Relaxed structures from a DFT study of the reaction Si2Cl6(g) → SiCl3* + SiCl3* (dissociative adsorption) at the two atoms of one dimer (bare Si and bare Si) on otherwise H-covered Si(001)-2×1

They can include metastable forms and reference structures, such as a clean host or a free molecule. Learned potentials proposed many of the starting structures, and made any amorphous part.

A slab (Cl6H46Si114), relaxed in r2SCAN+rVV10 with the first 64 atoms held:
166
Lattice="15.3748 0 0 0 15.3748 0 0 0 27.5" pbc="T T F"
H 1.922 0.789 6
H 5.766 0.789 6
H 9.609 0.789 6
H 13.453 0.789 6
H 1.922 3.055 6
H 5.766 3.055 6
H 9.609 3.055 6
H 13.453 3.055 6
H 1.922 4.633 6
H 5.766 4.633 6
H 9.609 4.633 6
H 13.453 4.633 6
H 1.922 6.899 6
H 5.766 6.899 6
H 9.609 6.899 6
H 13.453 6.899 6
H 1.922 8.476 6
H 5.766 8.476 6
H 9.609 8.476 6
H 13.453 8.476 6
H 1.922 10.742 6
H 5.766 10.742 6
H 9.609 10.742 6
H 13.453 10.742 6
H 1.922 12.32 6
H 5.766 12.32 6
H 9.609 12.32 6
H 13.453 12.32 6
H 1.922 14.586 6
H 5.766 14.586 6
H 9.609 14.586 6
H 13.453 14.586 6
Si 1.922 1.922 6.968
Si 5.766 1.922 6.968
Si 9.609 1.922 6.968
Si 13.453 1.922 6.968
Si 1.922 5.766 6.968
Si 5.766 5.766 6.968
Si 9.609 5.766 6.968
Si 13.453 5.766 6.968
Si 1.922 9.609 6.968
Si 5.766 9.609 6.968
Si 9.609 9.609 6.968
Si 13.453 9.609 6.968
Si 1.922 13.453 6.968
Si 5.766 13.453 6.968
Si 9.609 13.453 6.968
Si 13.453 13.453 6.968
Si 0 1.922 8.327
Si 3.844 1.922 8.327
Si 7.687 1.922 8.327
Si 11.531 1.922 8.327
Si 0 5.766 8.327
Si 3.844 5.766 8.327
Si 7.687 5.766 8.327
Si 11.531 5.766 8.327
Si 0 9.609 8.327
Si 3.844 9.609 8.327
Si 7.687 9.609 8.327
Si 11.531 9.609 8.327
Si 0 13.453 8.327
Si 3.844 13.453 8.327
Si 7.687 13.453 8.327
Si 11.531 13.453 8.327
Si 3.872 0.001 9.682
Si 7.649 -0.001 9.678
Si 11.569 0.001 9.68
Si 15.344 -0.001 9.682
Si 3.869 3.844 9.684
Si 7.652 3.844 9.68
Si 11.566 3.846 9.689
Si 15.34 3.845 9.686
Si 3.872 7.686 9.684
Si 7.659 7.688 9.685
Si 11.57 7.687 9.688
Si 15.341 7.688 9.689
Si 3.872 11.532 9.679
Si 7.662 11.529 9.685
Si 11.57 11.528 9.687
Si 15.339 11.529 9.688
Si 9.608 15.372 10.938
Si 1.92 0.003 10.96
Si 1.917 3.85 10.964
Si 9.603 3.841 10.955
Si 1.92 7.687 10.964
Si 9.615 7.683 10.962
Si 1.921 11.534 10.957
Si 9.618 11.521 10.965
Si 5.761 0.006 11.118
Si 5.762 3.838 11.117
Si 13.455 3.853 11.136
Si 5.766 7.685 11.118
Si 13.454 7.685 11.141
Si 5.765 11.541 11.109
Si 13.453 11.522 11.141
Si 13.458 15.372 11.123
Si 1.918 1.926 12.276
Si 9.599 1.912 12.256
Si 1.911 5.769 12.287
Si 9.62 5.763 12.279
Si 1.924 9.614 12.272
Si 9.636 9.594 12.295
Si 1.921 13.455 12.274
Si 9.617 13.457 12.256
Si 5.761 1.923 12.525
Si 13.46 1.92 12.521
Si 5.753 5.758 12.514
Si 5.752 9.619 12.499
Si 5.757 13.46 12.513
Si 13.457 13.452 12.531
Si 13.464 5.771 12.555
Si 13.46 9.601 12.558
Si 11.417 1.905 13.729
Si 7.775 9.654 13.736
Si 7.796 13.471 13.727
Si 0.11 1.93 13.774
Si 3.732 1.926 13.766
Si 7.794 1.922 13.759
Si 7.779 5.727 13.755
Si 11.423 5.749 13.782
Si 0.117 5.783 13.811
Si 3.737 5.762 13.763
Si 0.128 9.609 13.783
Si 3.744 9.621 13.757
Si 11.432 9.604 13.83
Si 0.113 13.455 13.773
Si 3.735 13.458 13.765
Si 11.419 13.451 13.76
Si 8.426 7.7 14.851
Si 0.719 0.005 14.99
Si 3.128 0.004 14.987
Si 8.404 -0.001 14.975
Si 10.812 0 14.975
Si 0.721 3.846 15.007
Si 3.13 3.845 14.991
Si 8.424 3.827 14.998
Si 10.831 3.805 14.974
Si 0.771 7.706 15.015
Si 3.169 7.696 14.973
Si 10.82 7.654 15.044
Si 0.727 11.536 14.995
Si 3.136 11.536 14.987
Si 10.8 11.55 15.01
Si 8.385 11.566 14.966
H 11.395 3.716 16.342
H 7.751 11.595 16.31
H 0.186 0.001 16.384
H 3.667 0.002 16.379
H 11.351 0.012 16.367
H 0.2 3.825 16.404
H 3.681 3.845 16.379
H 7.874 3.837 16.385
H 3.725 7.699 16.359
H 0.327 7.762 16.431
H 0.195 11.536 16.389
H 3.681 11.534 16.376
H 11.337 11.584 16.399
H 7.861 15.36 16.365
Cl 13.315 6.257 16.618
Cl 7.593 7.715 16.906
Si 11.502 7.284 17.277
Cl 10.742 5.607 18.273
Si 9.453 8.388 18.299
Cl 12.524 8.709 18.417
Cl 9.186 10.429 18.378
Cl 8.634 7.726 20.066

A slab (Cl6H46Si114), relaxed in r2SCAN+rVV10 with the first 64 atoms held:
166
Lattice="15.3748 0 0 0 15.3748 0 0 0 27.5" pbc="T T F"
H 1.922 0.789 6
H 5.766 0.789 6
H 9.609 0.789 6
H 13.453 0.789 6
H 1.922 3.055 6
H 5.766 3.055 6
H 9.609 3.055 6
H 13.453 3.055 6
H 1.922 4.633 6
H 5.766 4.633 6
H 9.609 4.633 6
H 13.453 4.633 6
H 1.922 6.899 6
H 5.766 6.899 6
H 9.609 6.899 6
H 13.453 6.899 6
H 1.922 8.476 6
H 5.766 8.476 6
H 9.609 8.476 6
H 13.453 8.476 6
H 1.922 10.742 6
H 5.766 10.742 6
H 9.609 10.742 6
H 13.453 10.742 6
H 1.922 12.32 6
H 5.766 12.32 6
H 9.609 12.32 6
H 13.453 12.32 6
H 1.922 14.586 6
H 5.766 14.586 6
H 9.609 14.586 6
H 13.453 14.586 6
Si 1.922 1.922 6.968
Si 5.766 1.922 6.968
Si 9.609 1.922 6.968
Si 13.453 1.922 6.968
Si 1.922 5.766 6.968
Si 5.766 5.766 6.968
Si 9.609 5.766 6.968
Si 13.453 5.766 6.968
Si 1.922 9.609 6.968
Si 5.766 9.609 6.968
Si 9.609 9.609 6.968
Si 13.453 9.609 6.968
Si 1.922 13.453 6.968
Si 5.766 13.453 6.968
Si 9.609 13.453 6.968
Si 13.453 13.453 6.968
Si 0 1.922 8.327
Si 3.844 1.922 8.327
Si 7.687 1.922 8.327
Si 11.531 1.922 8.327
Si 0 5.766 8.327
Si 3.844 5.766 8.327
Si 7.687 5.766 8.327
Si 11.531 5.766 8.327
Si 0 9.609 8.327
Si 3.844 9.609 8.327
Si 7.687 9.609 8.327
Si 11.531 9.609 8.327
Si 0 13.453 8.327
Si 3.844 13.453 8.327
Si 7.687 13.453 8.327
Si 11.531 13.453 8.327
Si 3.872 -0.001 9.683
Si 7.652 0 9.68
Si 11.568 -0.001 9.684
Si 15.341 0 9.684
Si 3.865 3.84 9.675
Si 7.661 3.843 9.68
Si 11.571 3.848 9.692
Si 15.337 3.845 9.688
Si 3.867 7.687 9.68
Si 7.66 7.687 9.683
Si 11.577 7.687 9.69
Si 15.338 7.687 9.693
Si 3.866 11.534 9.676
Si 7.661 11.532 9.679
Si 11.574 11.528 9.69
Si 15.338 11.529 9.688
Si 9.608 0 10.948
Si 1.919 0 10.96
Si 1.917 3.845 10.96
Si 9.613 3.849 10.964
Si 1.919 7.687 10.966
Si 9.618 7.688 10.957
Si 1.918 11.529 10.959
Si 9.615 11.532 10.957
Si 13.456 0.001 11.13
Si 5.76 3.824 11.095
Si 13.456 3.86 11.149
Si 5.762 7.687 11.105
Si 5.761 11.55 11.096
Si 13.457 11.513 11.148
Si 5.762 15.372 11.118
Si 13.455 7.687 11.155
Si 1.918 1.923 12.274
Si 9.611 1.918 12.266
Si 1.917 5.763 12.281
Si 9.622 5.777 12.292
Si 1.918 9.612 12.279
Si 9.63 9.605 12.279
Si 1.918 13.451 12.274
Si 9.604 13.456 12.268
Si 5.757 1.917 12.514
Si 13.457 1.925 12.534
Si 5.742 5.743 12.471
Si 5.745 9.631 12.472
Si 5.76 13.454 12.52
Si 13.459 13.45 12.53
Si 13.464 5.776 12.581
Si 13.464 9.598 12.58
Si 7.789 1.91 13.744
Si 7.741 5.724 13.72
Si 3.754 5.75 13.741
Si 3.755 9.625 13.74
Si 7.756 9.647 13.705
Si 0.114 1.927 13.778
Si 3.734 1.92 13.764
Si 11.417 1.917 13.764
Si 0.137 5.786 13.815
Si 11.411 5.761 13.82
Si 0.138 9.587 13.813
Si 11.411 9.612 13.815
Si 0.113 13.447 13.778
Si 7.789 13.45 13.76
Si 3.734 13.453 13.763
Si 11.418 13.459 13.753
Si 8.518 7.685 14.7
Si 3.221 7.687 14.944
Si 0.721 -0.001 14.99
Si 3.13 -0.001 14.985
Si 0.734 3.845 15.003
Si 3.143 3.843 14.985
Si 8.389 3.829 14.967
Si 10.796 3.823 15.002
Si 0.833 7.687 15.029
Si 0.733 11.528 15.002
Si 3.142 11.53 14.984
Si 8.403 11.526 14.981
Si 10.809 11.555 14.993
Si 8.399 15.373 14.981
Si 10.807 15.372 14.983
Si 11.042 7.684 15.151
Cl 13.282 7.78 15.832
H 7.807 3.827 16.338
H 3.796 7.688 16.324
H 0.193 -0.001 16.386
H 3.671 0 16.377
H 7.858 0.005 16.372
H 0.212 3.829 16.401
H 3.698 3.846 16.371
H 11.306 3.794 16.402
H 0.211 11.542 16.4
H 3.697 11.527 16.371
H 7.842 11.494 16.365
H 11.337 11.611 16.383
H 11.34 15.369 16.377
H 0.518 7.683 16.481
Cl 7.169 7.833 16.793
Si 10.757 7.622 17.489
Si 8.566 7.306 18.334
Cl 11.254 9.422 18.347
Cl 11.743 6.106 18.462
Cl 8.107 5.386 18.82
Cl 8.034 8.515 19.877

A slab (Cl6H46Si114), relaxed in r2SCAN+rVV10 with the first 64 atoms held:
166
Lattice="15.3748 0 0 0 15.3748 0 0 0 27.5" pbc="T T F"
H 1.922 0.789 6
H 5.766 0.789 6
H 9.609 0.789 6
H 13.453 0.789 6
H 1.922 3.055 6
H 5.766 3.055 6
H 9.609 3.055 6
H 13.453 3.055 6
H 1.922 4.633 6
H 5.766 4.633 6
H 9.609 4.633 6
H 13.453 4.633 6
H 1.922 6.899 6
H 5.766 6.899 6
H 9.609 6.899 6
H 13.453 6.899 6
H 1.922 8.476 6
H 5.766 8.476 6
H 9.609 8.476 6
H 13.453 8.476 6
H 1.922 10.742 6
H 5.766 10.742 6
H 9.609 10.742 6
H 13.453 10.742 6
H 1.922 12.32 6
H 5.766 12.32 6
H 9.609 12.32 6
H 13.453 12.32 6
H 1.922 14.586 6
H 5.766 14.586 6
H 9.609 14.586 6
H 13.453 14.586 6
Si 1.922 1.922 6.968
Si 5.766 1.922 6.968
Si 9.609 1.922 6.968
Si 13.453 1.922 6.968
Si 1.922 5.766 6.968
Si 5.766 5.766 6.968
Si 9.609 5.766 6.968
Si 13.453 5.766 6.968
Si 1.922 9.609 6.968
Si 5.766 9.609 6.968
Si 9.609 9.609 6.968
Si 13.453 9.609 6.968
Si 1.922 13.453 6.968
Si 5.766 13.453 6.968
Si 9.609 13.453 6.968
Si 13.453 13.453 6.968
Si 0 1.922 8.327
Si 3.844 1.922 8.327
Si 7.687 1.922 8.327
Si 11.531 1.922 8.327
Si 0 5.766 8.327
Si 3.844 5.766 8.327
Si 7.687 5.766 8.327
Si 11.531 5.766 8.327
Si 0 9.609 8.327
Si 3.844 9.609 8.327
Si 7.687 9.609 8.327
Si 11.531 9.609 8.327
Si 0 13.453 8.327
Si 3.844 13.453 8.327
Si 7.687 13.453 8.327
Si 11.531 13.453 8.327
Si 3.875 0 9.683
Si 7.652 0.001 9.681
Si 11.566 -0.001 9.681
Si 15.343 0 9.683
Si 3.881 3.843 9.682
Si 7.66 3.846 9.687
Si 11.571 3.843 9.681
Si 15.346 3.845 9.685
Si 3.876 7.688 9.686
Si 7.655 7.686 9.686
Si 11.564 7.689 9.686
Si 15.343 7.687 9.686
Si 3.872 11.53 9.685
Si 7.647 11.532 9.68
Si 11.558 11.529 9.687
Si 15.338 11.532 9.682
Si 9.609 0 10.948
Si 1.922 0 10.958
Si 1.928 3.843 10.957
Si 9.621 3.842 10.956
Si 1.922 7.687 10.962
Si 9.609 7.687 10.964
Si 1.915 11.531 10.957
Si 9.597 11.533 10.956
Si 5.763 0.001 11.123
Si 13.455 -0.001 11.123
Si 5.769 3.844 11.126
Si 13.455 3.843 11.126
Si 5.767 7.684 11.129
Si 13.452 7.69 11.129
Si 5.763 11.532 11.126
Si 13.45 11.531 11.126
Si 1.925 1.922 12.274
Si 9.617 1.918 12.266
Si 1.938 5.762 12.275
Si 9.635 5.763 12.278
Si 1.906 9.612 12.275
Si 9.583 9.612 12.278
Si 1.919 13.453 12.273
Si 9.601 13.457 12.266
Si 5.765 1.922 12.525
Si 13.458 1.919 12.525
Si 5.768 5.763 12.533
Si 13.463 5.767 12.529
Si 5.755 9.608 12.528
Si 13.451 9.612 12.533
Si 5.76 13.456 12.525
Si 13.453 13.453 12.525
Si 0.112 1.92 13.767
Si 3.735 1.923 13.769
Si 7.802 1.915 13.751
Si 11.427 1.919 13.761
Si 7.815 5.738 13.75
Si 0.119 5.758 13.757
Si 3.743 5.768 13.785
Si 11.443 5.755 13.791
Si 0.1 9.606 13.785
Si 3.724 9.617 13.757
Si 7.775 9.62 13.791
Si 11.403 9.637 13.75
Si 0.108 13.451 13.769
Si 3.732 13.454 13.767
Si 7.791 13.456 13.761
Si 11.416 13.46 13.752
Si 0.718 -0.001 14.987
Si 3.126 0.001 14.987
Si 8.405 0 14.982
Si 10.813 0 14.982
Si 0.716 3.842 14.987
Si 3.123 3.842 14.994
Si 8.419 3.821 14.984
Si 10.823 3.828 15.001
Si 0.727 7.673 14.975
Si 3.117 7.701 14.975
Si 8.403 7.669 14.974
Si 10.816 7.706 14.974
Si 0.72 11.533 14.993
Si 3.128 11.533 14.987
Si 8.395 11.547 15
Si 10.799 11.554 14.985
H 0.181 0.001 16.38
H 3.663 0 16.38
H 7.866 0.007 16.374
H 0.174 3.848 16.378
H 3.647 3.825 16.391
H 7.88 3.788 16.372
H 11.354 3.808 16.394
H 0.255 7.616 16.384
H 3.589 7.759 16.384
H 0.197 11.55 16.39
H 3.669 11.527 16.378
H 7.864 11.566 16.394
H 11.337 11.586 16.372
H 11.352 15.368 16.374
Cl 5.823 6.036 16.846
Cl 13.396 9.342 16.842
Si 7.469 7.25 17.078
Si 11.753 8.124 17.076
Cl 12.397 6.464 18.082
Cl 6.832 8.907 18.09
Cl 8.757 6.166 18.248
Cl 10.469 9.202 18.255

A slab (Cl6H46Si114), relaxed in r2SCAN+rVV10 with the first 64 atoms held:
166
Lattice="15.3748 0 0 0 15.3748 0 0 0 27.5" pbc="T T F"
H 1.922 0.789 6
H 5.766 0.789 6
H 9.609 0.789 6
H 13.453 0.789 6
H 1.922 3.055 6
H 5.766 3.055 6
H 9.609 3.055 6
H 13.453 3.055 6
H 1.922 4.633 6
H 5.766 4.633 6
H 9.609 4.633 6
H 13.453 4.633 6
H 1.922 6.899 6
H 5.766 6.899 6
H 9.609 6.899 6
H 13.453 6.899 6
H 1.922 8.476 6
H 5.766 8.476 6
H 9.609 8.476 6
H 13.453 8.476 6
H 1.922 10.742 6
H 5.766 10.742 6
H 9.609 10.742 6
H 13.453 10.742 6
H 1.922 12.32 6
H 5.766 12.32 6
H 9.609 12.32 6
H 13.453 12.32 6
H 1.922 14.586 6
H 5.766 14.586 6
H 9.609 14.586 6
H 13.453 14.586 6
Si 1.922 1.922 6.968
Si 5.766 1.922 6.968
Si 9.609 1.922 6.968
Si 13.453 1.922 6.968
Si 1.922 5.766 6.968
Si 5.766 5.766 6.968
Si 9.609 5.766 6.968
Si 13.453 5.766 6.968
Si 1.922 9.609 6.968
Si 5.766 9.609 6.968
Si 9.609 9.609 6.968
Si 13.453 9.609 6.968
Si 1.922 13.453 6.968
Si 5.766 13.453 6.968
Si 9.609 13.453 6.968
Si 13.453 13.453 6.968
Si 0 1.922 8.327
Si 3.844 1.922 8.327
Si 7.687 1.922 8.327
Si 11.531 1.922 8.327
Si 0 5.766 8.327
Si 3.844 5.766 8.327
Si 7.687 5.766 8.327
Si 11.531 5.766 8.327
Si 0 9.609 8.327
Si 3.844 9.609 8.327
Si 7.687 9.609 8.327
Si 11.531 9.609 8.327
Si 0 13.453 8.327
Si 3.844 13.453 8.327
Si 7.687 13.453 8.327
Si 11.531 13.453 8.327
Si 3.875 0 9.682
Si 7.652 0 9.683
Si 11.564 0 9.682
Si 15.342 0 9.684
Si 3.881 3.845 9.686
Si 7.653 3.845 9.685
Si 11.569 3.842 9.677
Si 15.348 3.843 9.682
Si 3.879 7.687 9.688
Si 7.648 7.687 9.689
Si 11.554 7.687 9.689
Si 15.344 7.687 9.685
Si 3.881 11.53 9.686
Si 7.653 11.53 9.685
Si 11.569 11.533 9.677
Si 15.348 11.532 9.682
Si 9.616 3.837 10.946
Si 9.616 11.537 10.946
Si 1.921 0 10.958
Si 9.608 0 10.952
Si 1.926 3.844 10.959
Si 1.923 7.687 10.962
Si 9.599 7.687 10.972
Si 1.926 11.53 10.959
Si 5.761 0 11.123
Si 13.452 0 11.124
Si 13.456 3.836 11.117
Si 5.767 3.852 11.136
Si 5.762 7.688 11.141
Si 13.448 7.687 11.119
Si 5.767 11.523 11.137
Si 13.456 11.539 11.117
Si 1.922 1.922 12.274
Si 9.607 1.92 12.265
Si 1.925 5.764 12.278
Si 9.575 5.753 12.28
Si 1.925 9.611 12.278
Si 9.575 9.621 12.28
Si 1.922 13.453 12.274
Si 9.607 13.454 12.265
Si 5.762 1.921 12.525
Si 13.453 1.921 12.527
Si 13.463 5.76 12.51
Si 13.463 9.615 12.511
Si 5.762 13.453 12.525
Si 13.453 13.454 12.527
Si 5.771 5.769 12.553
Si 5.771 9.606 12.553
Si 0.108 1.921 13.766
Si 3.732 1.923 13.769
Si 7.794 1.923 13.757
Si 11.417 1.92 13.76
Si 11.441 5.711 13.759
Si 0.105 5.759 13.763
Si 3.73 5.769 13.784
Si 7.797 5.805 13.812
Si 0.106 9.615 13.763
Si 3.73 9.606 13.784
Si 7.797 9.569 13.812
Si 11.442 9.665 13.759
Si 0.108 13.454 13.767
Si 3.732 13.452 13.769
Si 7.794 13.452 13.757
Si 11.417 13.456 13.76
Si 10.494 7.688 14.523
Si 0.716 0 14.987
Si 3.124 0 14.988
Si 8.399 0 14.977
Si 10.807 0.001 14.982
Si 0.712 3.841 14.989
Si 3.121 3.842 14.993
Si 8.376 3.842 14.99
Si 10.781 3.82 14.997
Si 0.688 7.687 14.977
Si 3.089 7.687 14.995
Si 0.713 11.533 14.989
Si 3.121 11.533 14.993
Si 8.376 11.533 14.99
Si 10.78 11.555 14.997
Si 8.279 7.688 15.179
H 0.177 0 16.379
H 3.659 0.001 16.382
H 7.863 -0.001 16.37
H 11.345 0.001 16.375
H 0.17 3.843 16.379
H 3.647 3.829 16.39
H 7.87 3.781 16.391
H 11.348 3.831 16.377
H 0.147 7.687 16.368
H 3.561 7.688 16.405
H 0.171 11.531 16.38
H 3.648 11.546 16.389
H 11.348 11.545 16.377
H 7.869 11.594 16.39
Cl 5.91 5.992 17.295
Cl 5.909 9.379 17.295
Cl 9.796 6 18.045
Cl 9.793 9.375 18.045
Si 6.534 7.686 18.253
Si 8.847 7.687 18.702
Cl 5.565 7.686 20.055
Cl 9.063 7.686 20.735

A slab (Cl6H46Si114), relaxed in r2SCAN+rVV10 with the first 64 atoms held:
166
Lattice="15.3748 0 0 0 15.3748 0 0 0 27.5" pbc="T T F"
H 1.922 0.789 6
H 5.766 0.789 6
H 9.609 0.789 6
H 13.453 0.789 6
H 1.922 3.055 6
H 5.766 3.055 6
H 9.609 3.055 6
H 13.453 3.055 6
H 1.922 4.633 6
H 5.766 4.633 6
H 9.609 4.633 6
H 13.453 4.633 6
H 1.922 6.899 6
H 5.766 6.899 6
H 9.609 6.899 6
H 13.453 6.899 6
H 1.922 8.476 6
H 5.766 8.476 6
H 9.609 8.476 6
H 13.453 8.476 6
H 1.922 10.742 6
H 5.766 10.742 6
H 9.609 10.742 6
H 13.453 10.742 6
H 1.922 12.32 6
H 5.766 12.32 6
H 9.609 12.32 6
H 13.453 12.32 6
H 1.922 14.586 6
H 5.766 14.586 6
H 9.609 14.586 6
H 13.453 14.586 6
Si 1.922 1.922 6.968
Si 5.766 1.922 6.968
Si 9.609 1.922 6.968
Si 13.453 1.922 6.968
Si 1.922 5.766 6.968
Si 5.766 5.766 6.968
Si 9.609 5.766 6.968
Si 13.453 5.766 6.968
Si 1.922 9.609 6.968
Si 5.766 9.609 6.968
Si 9.609 9.609 6.968
Si 13.453 9.609 6.968
Si 1.922 13.453 6.968
Si 5.766 13.453 6.968
Si 9.609 13.453 6.968
Si 13.453 13.453 6.968
Si 0 1.922 8.327
Si 3.844 1.922 8.327
Si 7.687 1.922 8.327
Si 11.531 1.922 8.327
Si 0 5.766 8.327
Si 3.844 5.766 8.327
Si 7.687 5.766 8.327
Si 11.531 5.766 8.327
Si 0 9.609 8.327
Si 3.844 9.609 8.327
Si 7.687 9.609 8.327
Si 11.531 9.609 8.327
Si 0 13.453 8.327
Si 3.844 13.453 8.327
Si 7.687 13.453 8.327
Si 11.531 13.453 8.327
Si 3.878 0 9.684
Si 7.655 0 9.685
Si 11.567 0 9.682
Si 15.345 0 9.683
Si 3.876 3.844 9.685
Si 7.651 3.844 9.685
Si 11.563 3.844 9.682
Si 15.344 3.843 9.682
Si 3.876 7.687 9.687
Si 7.648 7.688 9.684
Si 11.562 7.687 9.683
Si 15.345 7.688 9.683
Si 3.877 11.531 9.685
Si 7.652 11.53 9.686
Si 11.565 11.531 9.682
Si 15.345 11.531 9.683
Si 1.924 0 10.959
Si 9.613 0 10.954
Si 1.922 3.844 10.96
Si 9.607 3.841 10.955
Si 1.922 7.687 10.964
Si 9.604 7.688 10.953
Si 1.924 11.529 10.961
Si 9.61 11.535 10.954
Si 5.766 0 11.129
Si 13.456 0 11.122
Si 5.763 3.846 11.132
Si 13.453 3.839 11.119
Si 5.763 7.688 11.135
Si 13.454 7.687 11.119
Si 5.764 11.528 11.132
Si 13.454 11.535 11.12
Si 1.924 1.922 12.275
Si 9.614 1.92 12.272
Si 1.92 5.764 12.279
Si 9.596 5.766 12.268
Si 1.924 9.609 12.281
Si 9.604 9.61 12.267
Si 1.925 13.452 12.275
Si 9.615 13.455 12.271
Si 5.765 1.922 12.531
Si 13.457 1.92 12.524
Si 5.754 5.767 12.541
Si 13.456 5.763 12.513
Si 5.755 9.608 12.542
Si 13.458 9.611 12.515
Si 5.766 13.452 12.531
Si 13.458 13.455 12.523
Si 11.421 5.75 13.741
Si 11.426 9.624 13.748
Si 0.111 1.921 13.767
Si 3.733 1.923 13.773
Si 7.802 1.92 13.763
Si 11.428 1.921 13.764
Si 0.1 5.76 13.764
Si 3.724 5.768 13.785
Si 7.792 5.753 13.774
Si 0.102 9.612 13.765
Si 3.726 9.604 13.791
Si 7.799 9.626 13.767
Si 0.111 13.453 13.766
Si 3.734 13.451 13.772
Si 7.804 13.455 13.763
Si 11.43 13.455 13.763
Si 10.839 7.684 14.946
Si 0.717 -0.001 14.987
Si 3.125 -0.001 14.99
Si 8.411 0 14.986
Si 10.819 0 14.986
Si 0.71 3.842 14.989
Si 3.119 3.841 14.997
Si 8.42 3.832 14.994
Si 10.824 3.843 14.985
Si 0.685 7.686 14.981
Si 3.085 7.683 15
Si 8.408 7.692 14.975
Si 0.71 11.532 14.989
Si 3.118 11.533 14.997
Si 8.425 11.544 14.993
Si 10.827 11.535 14.987
H 0.179 -0.001 16.38
H 3.659 0 16.384
H 7.874 -0.001 16.379
H 11.356 0 16.378
H 0.169 3.841 16.38
H 3.649 3.836 16.392
H 7.909 3.802 16.392
H 11.369 3.86 16.374
H 0.147 7.685 16.373
H 3.563 7.67 16.409
H 0.168 11.533 16.38
H 3.642 11.546 16.394
H 11.372 11.524 16.376
H 7.914 11.574 16.391
Cl 11.723 7.661 16.829
Si 7.239 7.751 17.017
Cl 5.956 9.375 16.99
Cl 6.071 6.057 17.204
Si 8.369 7.983 19.046
Cl 9.527 9.66 18.956
Cl 9.519 6.342 19.416
Cl 7.022 8.194 20.561
